Relaxed structures from a DFT study of these cases:
- a 2-atom Ru cluster on TiN(111), with a full layer of O in the places of the next N
- a single Ru adatom on TiN(111), with a full layer of O in the places of the next N
- a 3-atom Ru cluster on TiN(111), with a full layer of O in the places of the next N
- a 4-atom Ru cluster on TiN(111), with a full layer of O in the places of the next N
- a 5-atom Ru cluster on TiN(111), with a full layer of O in the places of the next N
- a 6-atom Ru cluster on TiN(111), with a full layer of O in the places of the next N

They can include metastable forms and reference structures, such as a clean host or a free molecule. Learned potentials proposed many of the starting structures, and made any amorphous part.

A slab (N36O24Ru2Ti48, net moment 4.3 μB), relaxed in RPBE with the first 48 atoms held:
110
Lattice="10.3475 0 0 -5.1737 8.9612 0 0 0 27.7" pbc="T T F"
O 1.725 0 2
O 6.898 0 2
O -0.862 1.494 2
O 4.311 1.494 2
O 1.725 2.987 2
O 6.898 2.987 2
O -0.862 4.481 2
O 4.311 4.481 2
O -3.449 5.974 2
O 1.725 5.974 2
O -0.862 7.468 2
O 4.311 7.468 2
Ti 3.449 0 2.95
Ti 8.623 0 2.95
Ti 0.862 1.494 2.95
Ti 6.036 1.494 2.95
Ti -1.725 2.987 2.95
Ti 3.449 2.987 2.95
Ti 0.862 4.481 2.95
Ti 6.036 4.481 2.95
Ti -1.725 5.974 2.95
Ti 3.449 5.974 2.95
Ti -4.312 7.468 2.95
Ti 0.862 7.468 2.95
N 0 0 4.17
N 5.174 0 4.17
N 2.587 1.494 4.17
N 7.761 1.494 4.17
N 0 2.987 4.17
N 5.174 2.987 4.17
N -2.587 4.481 4.17
N 2.587 4.481 4.17
N 0 5.974 4.17
N 5.174 5.974 4.17
N -2.587 7.468 4.17
N 2.587 7.468 4.17
Ti 1.725 0 5.389
Ti 6.898 0 5.389
Ti -0.862 1.494 5.389
Ti 4.311 1.494 5.389
Ti 1.725 2.987 5.389
Ti 6.898 2.987 5.389
Ti -0.862 4.481 5.389
Ti 4.311 4.481 5.389
Ti -3.449 5.974 5.389
Ti 1.725 5.974 5.389
Ti -0.862 7.468 5.389
Ti 4.311 7.468 5.389
N 3.45 -0.001 6.645
N 8.621 0.001 6.641
N 0.863 1.496 6.641
N 6.036 1.492 6.642
N -1.725 2.989 6.636
N 3.452 2.987 6.641
N 0.864 4.48 6.642
N 6.036 4.483 6.642
N -1.726 5.976 6.642
N 3.449 5.973 6.646
N -4.313 7.471 6.64
N 0.861 7.465 6.641
Ti -0.002 0.003 7.876
Ti 5.182 -0.001 7.883
Ti 2.582 1.498 7.875
Ti 7.764 1.504 7.874
Ti -0.01 2.99 7.874
Ti 5.179 2.989 7.879
Ti -2.585 4.477 7.866
Ti 2.583 4.473 7.883
Ti -0.004 5.971 7.879
Ti 5.181 5.976 7.883
Ti -2.592 7.462 7.883
Ti 2.585 7.474 7.875
N -0.861 1.492 9.121
N 4.313 1.495 9.14
N 1.731 2.991 9.133
N 6.897 2.986 9.129
N -0.861 4.481 9.129
N 4.303 4.479 9.134
N -3.454 5.982 9.133
N 1.723 5.974 9.14
N -0.856 7.474 9.134
N 4.316 7.461 9.134
N -3.446 8.953 9.134
N 1.718 8.958 9.133
Ti 0.885 1.493 10.336
Ti -1.72 2.979 10.305
Ti 6.019 4.495 10.343
Ti -1.729 5.996 10.342
Ti 3.438 8.941 10.336
Ti 6.033 1.483 10.388
Ti 3.474 2.983 10.422
Ti 0.873 4.478 10.387
Ti 3.453 5.976 10.397
Ti 0.854 7.444 10.422
Ti -4.327 7.494 10.427
Ti -1.727 8.959 10.397
O -0.014 0.024 11.392
O 2.596 1.497 11.362
O 7.759 1.462 11.442
O 0.028 2.973 11.443
O 5.187 2.988 11.372
O 2.594 4.476 11.365
O -0.007 5.963 11.372
O 5.175 5.985 11.371
O -2.597 7.472 11.371
O 2.58 7.462 11.362
O 0.001 8.953 11.365
O -2.601 4.505 11.463
Ru -1.278 2.228 13.019
Ru -2.359 4.099 13.46

A slab (N36O24Ru2Ti48, net moment 1.3 μB), relaxed in PBEsol with the first 48 atoms held:
110
Lattice="10.3475 0 0 -5.1737 8.9612 0 0 0 27.7" pbc="T T F"
O 1.725 0 2
O 6.898 0 2
O -0.862 1.494 2
O 4.311 1.494 2
O 1.725 2.987 2
O 6.898 2.987 2
O -0.862 4.481 2
O 4.311 4.481 2
O -3.449 5.974 2
O 1.725 5.974 2
O -0.862 7.468 2
O 4.311 7.468 2
Ti 3.449 0 2.95
Ti 8.623 0 2.95
Ti 0.862 1.494 2.95
Ti 6.036 1.494 2.95
Ti -1.725 2.987 2.95
Ti 3.449 2.987 2.95
Ti 0.862 4.481 2.95
Ti 6.036 4.481 2.95
Ti -1.725 5.974 2.95
Ti 3.449 5.974 2.95
Ti -4.312 7.468 2.95
Ti 0.862 7.468 2.95
N 0 0 4.17
N 5.174 0 4.17
N 2.587 1.494 4.17
N 7.761 1.494 4.17
N 0 2.987 4.17
N 5.174 2.987 4.17
N -2.587 4.481 4.17
N 2.587 4.481 4.17
N 0 5.974 4.17
N 5.174 5.974 4.17
N -2.587 7.468 4.17
N 2.587 7.468 4.17
Ti 1.725 0 5.389
Ti 6.898 0 5.389
Ti -0.862 1.494 5.389
Ti 4.311 1.494 5.389
Ti 1.725 2.987 5.389
Ti 6.898 2.987 5.389
Ti -0.862 4.481 5.389
Ti 4.311 4.481 5.389
Ti -3.449 5.974 5.389
Ti 1.725 5.974 5.389
Ti -0.862 7.468 5.389
Ti 4.311 7.468 5.389
N 3.45 0 6.596
N 8.621 0.002 6.594
N 0.862 1.496 6.594
N 6.036 1.491 6.596
N -1.726 2.99 6.595
N 3.452 2.986 6.595
N 0.864 4.479 6.595
N 6.034 4.484 6.596
N -1.727 5.977 6.596
N 3.449 5.974 6.596
N -4.315 7.474 6.594
N 0.862 7.465 6.595
Ti -0.006 0.011 7.801
Ti 2.58 1.496 7.798
Ti 7.76 1.497 7.798
Ti -0.002 2.989 7.798
Ti 5.18 2.989 7.793
Ti -2.592 4.489 7.783
Ti 2.587 4.477 7.804
Ti -0.004 5.97 7.793
Ti 5.177 5.977 7.803
Ti -2.591 7.466 7.803
Ti 2.588 7.475 7.798
Ti 0.003 8.96 7.804
N 6.894 0.001 9.023
N -0.863 1.495 9.021
N 4.314 1.494 9.027
N 1.726 2.992 9.023
N 6.899 2.992 9.027
N -0.867 4.482 9.027
N 4.304 4.481 9.022
N -3.453 5.981 9.027
N 1.723 5.972 9.027
N -0.859 7.474 9.023
N 4.314 7.458 9.021
N -3.442 8.955 9.021
Ti 0.891 1.479 10.207
Ti -1.724 2.986 10.153
Ti 5.997 4.5 10.223
Ti -1.722 6.018 10.223
Ti 3.447 8.929 10.207
Ti 3.445 0.001 10.265
Ti 6.024 1.478 10.256
Ti 3.465 2.983 10.263
Ti 0.882 4.483 10.256
Ti 3.451 5.979 10.265
Ti -4.327 7.495 10.259
Ti 0.858 7.452 10.263
O -0.015 0.027 11.224
O 2.603 1.493 11.191
O 5.18 2.985 11.191
O 2.604 4.481 11.191
O -0.001 5.968 11.191
O 5.169 5.988 11.2
O -2.596 7.479 11.2
O 2.579 7.453 11.191
O -0.009 8.947 11.191
O 7.703 1.392 11.317
O 0.117 2.986 11.317
O -2.63 4.556 11.29
Ru -1.374 2.379 12.508
Ru -2.376 4.114 13.186

A slab (N36O24Ru3Ti48, net moment 6.7 μB), relaxed in r2SCAN+rVV10 with the first 48 atoms held:
111
Lattice="10.3475 0 0 -5.1737 8.9612 0 0 0 27.7" pbc="T T F"
O 1.725 0 2
O 6.898 0 2
O -0.862 1.494 2
O 4.311 1.494 2
O 1.725 2.987 2
O 6.898 2.987 2
O -0.862 4.481 2
O 4.311 4.481 2
O -3.449 5.974 2
O 1.725 5.974 2
O -0.862 7.468 2
O 4.311 7.468 2
Ti 3.449 0 2.95
Ti 8.623 0 2.95
Ti 0.862 1.494 2.95
Ti 6.036 1.494 2.95
Ti -1.725 2.987 2.95
Ti 3.449 2.987 2.95
Ti 0.862 4.481 2.95
Ti 6.036 4.481 2.95
Ti -1.725 5.974 2.95
Ti 3.449 5.974 2.95
Ti -4.312 7.468 2.95
Ti 0.862 7.468 2.95
N 0 0 4.17
N 5.174 0 4.17
N 2.587 1.494 4.17
N 7.761 1.494 4.17
N 0 2.987 4.17
N 5.174 2.987 4.17
N -2.587 4.481 4.17
N 2.587 4.481 4.17
N 0 5.974 4.17
N 5.174 5.974 4.17
N -2.587 7.468 4.17
N 2.587 7.468 4.17
Ti 1.725 0 5.389
Ti 6.898 0 5.389
Ti -0.862 1.494 5.389
Ti 4.311 1.494 5.389
Ti 1.725 2.987 5.389
Ti 6.898 2.987 5.389
Ti -0.862 4.481 5.389
Ti 4.311 4.481 5.389
Ti -3.449 5.974 5.389
Ti 1.725 5.974 5.389
Ti -0.862 7.468 5.389
Ti 4.311 7.468 5.389
N 3.448 0 6.607
N 8.62 0.002 6.605
N 0.862 1.496 6.611
N 6.032 1.498 6.61
N -1.724 2.991 6.61
N 3.453 2.991 6.615
N 0.867 4.482 6.612
N 6.04 4.481 6.612
N -1.722 5.973 6.611
N 3.454 5.971 6.616
N 0.86 7.467 6.613
N 6.036 7.464 6.609
Ti 5.169 0.002 7.817
Ti 2.591 1.495 7.81
Ti 7.755 1.495 7.821
Ti 0 2.998 7.827
Ti 5.178 3 7.845
Ti -2.579 4.48 7.838
Ti 2.588 4.481 7.838
Ti 0.001 5.966 7.833
Ti 5.179 5.967 7.84
Ti -2.587 7.47 7.83
Ti 2.591 7.471 7.805
Ti 5.167 8.955 7.808
N 6.906 0.015 9.047
N 9.479 1.476 9.034
N -0.86 7.485 9.048
N -3.438 8.945 9.046
N 4.307 1.501 9.068
N 1.728 2.997 9.065
N 6.891 2.99 9.064
N -0.852 4.482 9.068
N 4.308 4.483 9.08
N 1.723 5.969 9.064
N 6.895 5.975 9.065
N 4.311 7.469 9.06
Ti 0.889 1.459 10.221
Ti 8.607 2.973 10.231
Ti -1.728 6.006 10.235
Ti 3.464 0.018 10.321
Ti 6.044 1.521 10.317
Ti 3.447 3.01 10.316
Ti 0.831 4.47 10.321
Ti 6.039 4.492 10.299
Ti 3.465 5.978 10.293
Ti -4.297 7.462 10.316
Ti 0.884 7.514 10.252
Ti 3.459 8.957 10.317
O 5.174 0.018 11.231
O 2.572 1.493 11.242
O 7.76 1.473 11.238
O -0.023 2.822 11.242
O -2.587 7.484 11.244
O 2.583 7.471 11.238
O 5.169 8.952 11.237
O 5.175 2.987 11.252
O -2.551 4.487 11.348
O 2.58 4.511 11.34
O 5.179 5.985 11.253
O 0.005 6.112 11.275
Ru 0.761 4.942 12.858
Ru -1.532 4.477 13.273
Ru 0.04 2.762 13.423

A slab (N36O24Ru3Ti48, net moment 8.4 μB), relaxed in r2SCAN+rVV10 with the first 48 atoms held:
111
Lattice="10.3475 0 0 -5.1737 8.9612 0 0 0 27.7" pbc="T T F"
O 1.725 0 2
O 6.898 0 2
O -0.862 1.494 2
O 4.311 1.494 2
O 1.725 2.987 2
O 6.898 2.987 2
O -0.862 4.481 2
O 4.311 4.481 2
O -3.449 5.974 2
O 1.725 5.974 2
O -0.862 7.468 2
O 4.311 7.468 2
Ti 3.449 0 2.95
Ti 8.623 0 2.95
Ti 0.862 1.494 2.95
Ti 6.036 1.494 2.95
Ti -1.725 2.987 2.95
Ti 3.449 2.987 2.95
Ti 0.862 4.481 2.95
Ti 6.036 4.481 2.95
Ti -1.725 5.974 2.95
Ti 3.449 5.974 2.95
Ti -4.312 7.468 2.95
Ti 0.862 7.468 2.95
N 0 0 4.17
N 5.174 0 4.17
N 2.587 1.494 4.17
N 7.761 1.494 4.17
N 0 2.987 4.17
N 5.174 2.987 4.17
N -2.587 4.481 4.17
N 2.587 4.481 4.17
N 0 5.974 4.17
N 5.174 5.974 4.17
N -2.587 7.468 4.17
N 2.587 7.468 4.17
Ti 1.725 0 5.389
Ti 6.898 0 5.389
Ti -0.862 1.494 5.389
Ti 4.311 1.494 5.389
Ti 1.725 2.987 5.389
Ti 6.898 2.987 5.389
Ti -0.862 4.481 5.389
Ti 4.311 4.481 5.389
Ti -3.449 5.974 5.389
Ti 1.725 5.974 5.389
Ti -0.862 7.468 5.389
Ti 4.311 7.468 5.389
N 3.453 0.002 6.608
N 0.864 1.494 6.609
N 6.04 1.494 6.61
N -1.726 2.989 6.609
N 3.452 2.986 6.609
N 0.86 4.477 6.609
N 6.036 4.484 6.608
N -1.727 5.976 6.608
N 3.446 5.973 6.609
N -4.314 7.471 6.609
N 0.862 7.465 6.608
N 3.448 8.96 6.609
Ti -0.006 0.01 7.83
Ti 5.181 0 7.817
Ti 2.591 1.493 7.828
Ti 7.772 1.493 7.83
Ti -0.005 2.978 7.829
Ti 5.182 2.989 7.817
Ti -2.589 4.484 7.827
Ti 2.583 4.474 7.816
Ti -0.005 5.968 7.817
Ti 5.169 5.98 7.816
Ti -2.59 7.475 7.816
Ti 2.585 7.465 7.828
N -0.862 1.494 9.064
N 4.304 1.494 9.059
N 1.732 2.991 9.057
N 6.892 2.993 9.057
N -0.863 4.489 9.057
N 4.312 4.481 9.064
N -3.445 5.967 9.059
N 1.729 5.982 9.059
N -0.862 7.468 9.064
N 4.311 7.46 9.057
N -3.441 8.959 9.057
N 1.719 8.957 9.057
Ti 0.875 1.495 10.236
Ti -1.73 2.999 10.235
Ti 3.443 8.951 10.237
Ti 3.444 0.002 10.312
Ti 6.007 1.494 10.255
Ti 3.445 2.989 10.312
Ti 0.879 4.509 10.258
Ti 6.04 4.478 10.316
Ti -1.72 5.973 10.313
Ti 3.453 5.981 10.31
Ti -4.296 7.444 10.255
Ti 0.867 7.475 10.312
O 2.595 1.495 11.248
O 5.175 2.992 11.243
O -2.591 4.488 11.248
O 2.589 4.479 11.243
O -0.003 5.975 11.243
O 5.172 5.973 11.243
O -2.584 7.47 11.243
O 2.583 7.462 11.249
O 0 8.959 11.243
O 7.723 1.495 11.296
O 0.019 3.021 11.295
O -5.154 8.929 11.295
Ru -0.169 0.294 13.37
Ru 8.104 1.493 13.369
Ru -0.169 2.69 13.369

A slab (N36O24Ru3Ti48, net moment 6.9 μB), relaxed in r2SCAN+rVV10 with the first 48 atoms held:
111
Lattice="10.3475 0 0 -5.1737 8.9612 0 0 0 27.7" pbc="T T F"
O 1.725 0 2
O 6.898 0 2
O -0.862 1.494 2
O 4.311 1.494 2
O 1.725 2.987 2
O 6.898 2.987 2
O -0.862 4.481 2
O 4.311 4.481 2
O -3.449 5.974 2
O 1.725 5.974 2
O -0.862 7.468 2
O 4.311 7.468 2
Ti 3.449 0 2.95
Ti 8.623 0 2.95
Ti 0.862 1.494 2.95
Ti 6.036 1.494 2.95
Ti -1.725 2.987 2.95
Ti 3.449 2.987 2.95
Ti 0.862 4.481 2.95
Ti 6.036 4.481 2.95
Ti -1.725 5.974 2.95
Ti 3.449 5.974 2.95
Ti -4.312 7.468 2.95
Ti 0.862 7.468 2.95
N 0 0 4.17
N 5.174 0 4.17
N 2.587 1.494 4.17
N 7.761 1.494 4.17
N 0 2.987 4.17
N 5.174 2.987 4.17
N -2.587 4.481 4.17
N 2.587 4.481 4.17
N 0 5.974 4.17
N 5.174 5.974 4.17
N -2.587 7.468 4.17
N 2.587 7.468 4.17
Ti 1.725 0 5.389
Ti 6.898 0 5.389
Ti -0.862 1.494 5.389
Ti 4.311 1.494 5.389
Ti 1.725 2.987 5.389
Ti 6.898 2.987 5.389
Ti -0.862 4.481 5.389
Ti 4.311 4.481 5.389
Ti -3.449 5.974 5.389
Ti 1.725 5.974 5.389
Ti -0.862 7.468 5.389
Ti 4.311 7.468 5.389
N 3.452 0.002 6.61
N 0.862 1.494 6.606
N 6.04 1.494 6.611
N -1.725 2.99 6.609
N 3.452 2.986 6.611
N 0.862 4.479 6.609
N 6.037 4.483 6.611
N -1.726 5.978 6.608
N 3.448 5.971 6.608
N -4.312 7.471 6.609
N 0.864 7.467 6.611
N 3.448 8.96 6.608
Ti 0.001 0.009 7.823
Ti 5.18 0.001 7.817
Ti 2.58 1.494 7.824
Ti 7.77 1.494 7.829
Ti 0.001 2.981 7.824
Ti 5.181 2.988 7.817
Ti -2.583 4.487 7.829
Ti 2.584 4.478 7.823
Ti -0.003 5.971 7.816
Ti 5.171 5.981 7.818
Ti -2.59 7.474 7.823
Ti 2.591 7.463 7.828
N 6.889 0.002 9.06
N -0.862 1.494 9.057
N 4.312 1.494 9.062
N 1.732 2.99 9.055
N 6.889 2.987 9.06
N -0.864 4.486 9.057
N 4.312 4.483 9.064
N -3.445 5.967 9.058
N 1.729 5.983 9.059
N -0.861 7.467 9.063
N 4.31 7.464 9.057
N -3.441 8.96 9.055
Ti 0.873 1.495 10.229
Ti 0.868 4.503 10.247
Ti 6.043 7.45 10.246
Ti 3.444 0.005 10.314
Ti 8.608 0.002 10.257
Ti 6.048 1.497 10.32
Ti 3.443 2.986 10.311
Ti 8.607 2.988 10.257
Ti 6.041 4.483 10.308
Ti -1.722 5.978 10.32
Ti 3.452 5.973 10.322
Ti 0.868 7.469 10.308
O 5.172 0.001 11.235
O 2.596 1.494 11.238
O 7.762 1.493 11.236
O 5.172 2.986 11.235
O -2.583 4.488 11.243
O 2.588 4.478 11.241
O -0.004 5.973 11.244
O 5.169 5.975 11.244
O -2.585 7.472 11.242
O 2.59 7.46 11.243
O -0.002 3.009 11.3
O 5.171 8.939 11.301
Ru 0.061 0.353 13.391
Ru 0.061 2.64 13.391
Ru 0.155 1.496 15.421

A slab (N36O24Ru3Ti48, net moment 8.1 μB), relaxed in RPBE with the first 48 atoms held:
111
Lattice="10.3475 0 0 -5.1737 8.9612 0 0 0 27.7" pbc="T T F"
O 1.725 0 2
O 6.898 0 2
O -0.862 1.494 2
O 4.311 1.494 2
O 1.725 2.987 2
O 6.898 2.987 2
O -0.862 4.481 2
O 4.311 4.481 2
O -3.449 5.974 2
O 1.725 5.974 2
O -0.862 7.468 2
O 4.311 7.468 2
Ti 3.449 0 2.95
Ti 8.623 0 2.95
Ti 0.862 1.494 2.95
Ti 6.036 1.494 2.95
Ti -1.725 2.987 2.95
Ti 3.449 2.987 2.95
Ti 0.862 4.481 2.95
Ti 6.036 4.481 2.95
Ti -1.725 5.974 2.95
Ti 3.449 5.974 2.95
Ti -4.312 7.468 2.95
Ti 0.862 7.468 2.95
N 0 0 4.17
N 5.174 0 4.17
N 2.587 1.494 4.17
N 7.761 1.494 4.17
N 0 2.987 4.17
N 5.174 2.987 4.17
N -2.587 4.481 4.17
N 2.587 4.481 4.17
N 0 5.974 4.17
N 5.174 5.974 4.17
N -2.587 7.468 4.17
N 2.587 7.468 4.17
Ti 1.725 0 5.389
Ti 6.898 0 5.389
Ti -0.862 1.494 5.389
Ti 4.311 1.494 5.389
Ti 1.725 2.987 5.389
Ti 6.898 2.987 5.389
Ti -0.862 4.481 5.389
Ti 4.311 4.481 5.389
Ti -3.449 5.974 5.389
Ti 1.725 5.974 5.389
Ti -0.862 7.468 5.389
Ti 4.311 7.468 5.389
N 3.452 0.002 6.642
N 0.864 1.494 6.641
N 6.041 1.494 6.642
N -1.725 2.988 6.641
N 3.452 2.986 6.642
N 0.86 4.477 6.642
N 6.036 4.484 6.642
N -1.728 5.976 6.642
N 3.446 5.973 6.642
N -4.314 7.472 6.642
N 0.862 7.464 6.642
N 3.449 8.96 6.641
Ti -0.006 0.009 7.885
Ti 5.181 0 7.873
Ti 2.589 1.493 7.884
Ti 7.772 1.493 7.885
Ti -0.006 2.978 7.884
Ti 5.181 2.988 7.873
Ti -2.588 4.482 7.883
Ti 2.583 4.474 7.873
Ti -0.004 5.968 7.873
Ti 5.169 5.98 7.873
Ti -2.59 7.474 7.873
Ti 2.586 7.466 7.884
N -0.862 1.494 9.137
N 4.307 1.494 9.133
N 1.731 2.991 9.131
N 6.892 2.992 9.131
N -0.863 4.488 9.131
N 4.312 4.481 9.137
N -3.447 5.971 9.133
N 1.727 5.978 9.133
N -0.862 7.468 9.137
N 4.311 7.46 9.131
N -3.442 8.958 9.131
N 1.718 8.957 9.131
Ti 0.874 1.494 10.326
Ti -1.73 2.998 10.325
Ti 3.443 8.951 10.326
Ti 3.445 0.001 10.403
Ti 6.013 1.494 10.353
Ti 3.445 2.988 10.403
Ti 0.875 4.502 10.355
Ti 6.039 4.478 10.406
Ti -1.721 5.973 10.403
Ti 3.452 5.979 10.401
Ti -4.3 7.449 10.353
Ti 0.866 7.473 10.403
O 2.595 1.494 11.371
O 5.175 2.991 11.37
O -2.591 4.488 11.371
O 2.589 4.478 11.37
O -0.003 5.975 11.37
O 5.171 5.972 11.37
O -2.584 7.47 11.37
O 2.583 7.461 11.372
O 0 8.958 11.37
O 7.739 1.494 11.451
O 0.011 3.006 11.451
O -5.163 8.942 11.451
Ru -0.167 0.29 13.57
Ru 8.097 1.494 13.569
Ru -0.167 2.696 13.57

A slab (N36O24Ru3Ti48, net moment 4.9 μB), relaxed in PBEsol with the first 48 atoms held:
111
Lattice="10.3475 0 0 -5.1737 8.9612 0 0 0 27.7" pbc="T T F"
O 1.725 0 2
O 6.898 0 2
O -0.862 1.494 2
O 4.311 1.494 2
O 1.725 2.987 2
O 6.898 2.987 2
O -0.862 4.481 2
O 4.311 4.481 2
O -3.449 5.974 2
O 1.725 5.974 2
O -0.862 7.468 2
O 4.311 7.468 2
Ti 3.449 0 2.95
Ti 8.623 0 2.95
Ti 0.862 1.494 2.95
Ti 6.036 1.494 2.95
Ti -1.725 2.987 2.95
Ti 3.449 2.987 2.95
Ti 0.862 4.481 2.95
Ti 6.036 4.481 2.95
Ti -1.725 5.974 2.95
Ti 3.449 5.974 2.95
Ti -4.312 7.468 2.95
Ti 0.862 7.468 2.95
N 0 0 4.17
N 5.174 0 4.17
N 2.587 1.494 4.17
N 7.761 1.494 4.17
N 0 2.987 4.17
N 5.174 2.987 4.17
N -2.587 4.481 4.17
N 2.587 4.481 4.17
N 0 5.974 4.17
N 5.174 5.974 4.17
N -2.587 7.468 4.17
N 2.587 7.468 4.17
Ti 1.725 0 5.389
Ti 6.898 0 5.389
Ti -0.862 1.494 5.389
Ti 4.311 1.494 5.389
Ti 1.725 2.987 5.389
Ti 6.898 2.987 5.389
Ti -0.862 4.481 5.389
Ti 4.311 4.481 5.389
Ti -3.449 5.974 5.389
Ti 1.725 5.974 5.389
Ti -0.862 7.468 5.389
Ti 4.311 7.468 5.389
N 3.452 0.002 6.595
N 0.864 1.494 6.6
N 6.042 1.494 6.597
N -1.726 2.989 6.599
N 3.452 2.985 6.595
N 0.86 4.476 6.597
N 6.036 4.484 6.595
N -1.728 5.976 6.595
N 3.446 5.973 6.595
N -4.314 7.473 6.597
N 0.863 7.464 6.595
N 3.448 8.96 6.6
Ti -0.005 0.009 7.813
Ti 5.182 0 7.796
Ti 2.589 1.494 7.808
Ti 7.771 1.494 7.813
Ti -0.005 2.979 7.813
Ti 5.182 2.988 7.796
Ti -2.588 4.483 7.808
Ti 2.584 4.473 7.797
Ti -0.005 5.968 7.796
Ti 5.169 5.981 7.796
Ti -2.59 7.475 7.797
Ti 2.586 7.466 7.808
N -0.862 1.494 9.036
N 4.304 1.494 9.022
N 1.733 2.991 9.024
N 6.891 2.992 9.024
N -0.863 4.489 9.024
N 4.311 4.481 9.027
N -3.446 5.968 9.022
N 1.728 5.98 9.022
N -0.862 7.468 9.027
N 4.31 7.459 9.024
N -3.441 8.958 9.024
N 1.717 8.956 9.024
Ti 0.892 1.493 10.186
Ti 5.982 1.494 10.211
Ti -1.74 3.013 10.186
Ti 0.889 4.527 10.21
Ti -4.284 7.42 10.21
Ti 3.434 8.935 10.186
Ti 3.444 2.989 10.263
Ti 6.037 4.475 10.262
Ti -1.721 5.97 10.263
Ti 3.453 5.978 10.264
Ti 0.863 7.472 10.263
Ti -1.73 8.959 10.263
O 2.602 1.494 11.205
O 5.175 2.991 11.203
O -2.594 4.494 11.205
O 2.59 4.478 11.203
O -0.004 5.975 11.203
O 5.17 5.973 11.203
O -2.584 7.471 11.203
O 2.579 7.455 11.205
O 0.001 8.958 11.203
O 7.732 1.494 11.282
O 0.014 3.012 11.282
O -5.159 8.936 11.282
Ru 10.154 0.333 13.208
Ru 8.149 1.494 13.209
Ru -0.195 2.654 13.208

A slab (N36O24Ru3Ti48, net moment 6.9 μB), relaxed in RPBE with the first 48 atoms held:
111
Lattice="10.3475 0 0 -5.1737 8.9612 0 0 0 27.7" pbc="T T F"
O 1.725 0 2
O 6.898 0 2
O -0.862 1.494 2
O 4.311 1.494 2
O 1.725 2.987 2
O 6.898 2.987 2
O -0.862 4.481 2
O 4.311 4.481 2
O -3.449 5.974 2
O 1.725 5.974 2
O -0.862 7.468 2
O 4.311 7.468 2
Ti 3.449 0 2.95
Ti 8.623 0 2.95
Ti 0.862 1.494 2.95
Ti 6.036 1.494 2.95
Ti -1.725 2.987 2.95
Ti 3.449 2.987 2.95
Ti 0.862 4.481 2.95
Ti 6.036 4.481 2.95
Ti -1.725 5.974 2.95
Ti 3.449 5.974 2.95
Ti -4.312 7.468 2.95
Ti 0.862 7.468 2.95
N 0 0 4.17
N 5.174 0 4.17
N 2.587 1.494 4.17
N 7.761 1.494 4.17
N 0 2.987 4.17
N 5.174 2.987 4.17
N -2.587 4.481 4.17
N 2.587 4.481 4.17
N 0 5.974 4.17
N 5.174 5.974 4.17
N -2.587 7.468 4.17
N 2.587 7.468 4.17
Ti 1.725 0 5.389
Ti 6.898 0 5.389
Ti -0.862 1.494 5.389
Ti 4.311 1.494 5.389
Ti 1.725 2.987 5.389
Ti 6.898 2.987 5.389
Ti -0.862 4.481 5.389
Ti 4.311 4.481 5.389
Ti -3.449 5.974 5.389
Ti 1.725 5.974 5.389
Ti -0.862 7.468 5.389
Ti 4.311 7.468 5.389
N 3.451 0.002 6.642
N 0.861 1.494 6.638
N 6.04 1.494 6.642
N -1.725 2.99 6.64
N 3.451 2.986 6.642
N 0.861 4.478 6.64
N 6.038 4.483 6.642
N -1.726 5.978 6.64
N 3.448 5.971 6.64
N -4.313 7.471 6.64
N 0.864 7.465 6.643
N 3.449 8.959 6.64
Ti 0 0.008 7.877
Ti 5.179 0 7.869
Ti 2.579 1.494 7.877
Ti 7.771 1.494 7.882
Ti 0 2.98 7.877
Ti 5.18 2.988 7.869
Ti -2.582 4.486 7.882
Ti 2.583 4.476 7.875
Ti -0.003 5.969 7.87
Ti 5.171 5.981 7.871
Ti -2.591 7.473 7.876
Ti 2.591 7.463 7.881
N 6.891 0.001 9.132
N -0.862 1.494 9.133
N 4.313 1.494 9.134
N 1.731 2.989 9.13
N 6.891 2.987 9.133
N -0.864 4.485 9.131
N 4.312 4.482 9.135
N -3.446 5.969 9.132
N 1.728 5.98 9.132
N -0.862 7.468 9.135
N 4.31 7.464 9.132
N -3.443 8.96 9.13
Ti 0.869 1.494 10.326
Ti 0.866 4.498 10.343
Ti 6.04 7.453 10.342
Ti 3.444 0.004 10.403
Ti 8.61 0.001 10.351
Ti 6.048 1.496 10.409
Ti 3.443 2.986 10.4
Ti 8.61 2.988 10.351
Ti 6.041 4.484 10.397
Ti -1.723 5.978 10.409
Ti 3.451 5.973 10.41
Ti 0.867 7.467 10.396
O 5.173 0.001 11.358
O 2.599 1.494 11.36
O 7.76 1.494 11.359
O -0.002 3.003 11.45
O 5.173 2.987 11.358
O -2.585 4.489 11.366
O 2.59 4.478 11.364
O -0.004 5.975 11.367
O 5.169 5.974 11.367
O -2.583 7.472 11.364
O 2.588 7.46 11.366
O 5.171 8.946 11.45
Ru 0.04 0.336 13.602
Ru 0.04 2.656 13.603
Ru 0.119 1.495 15.657
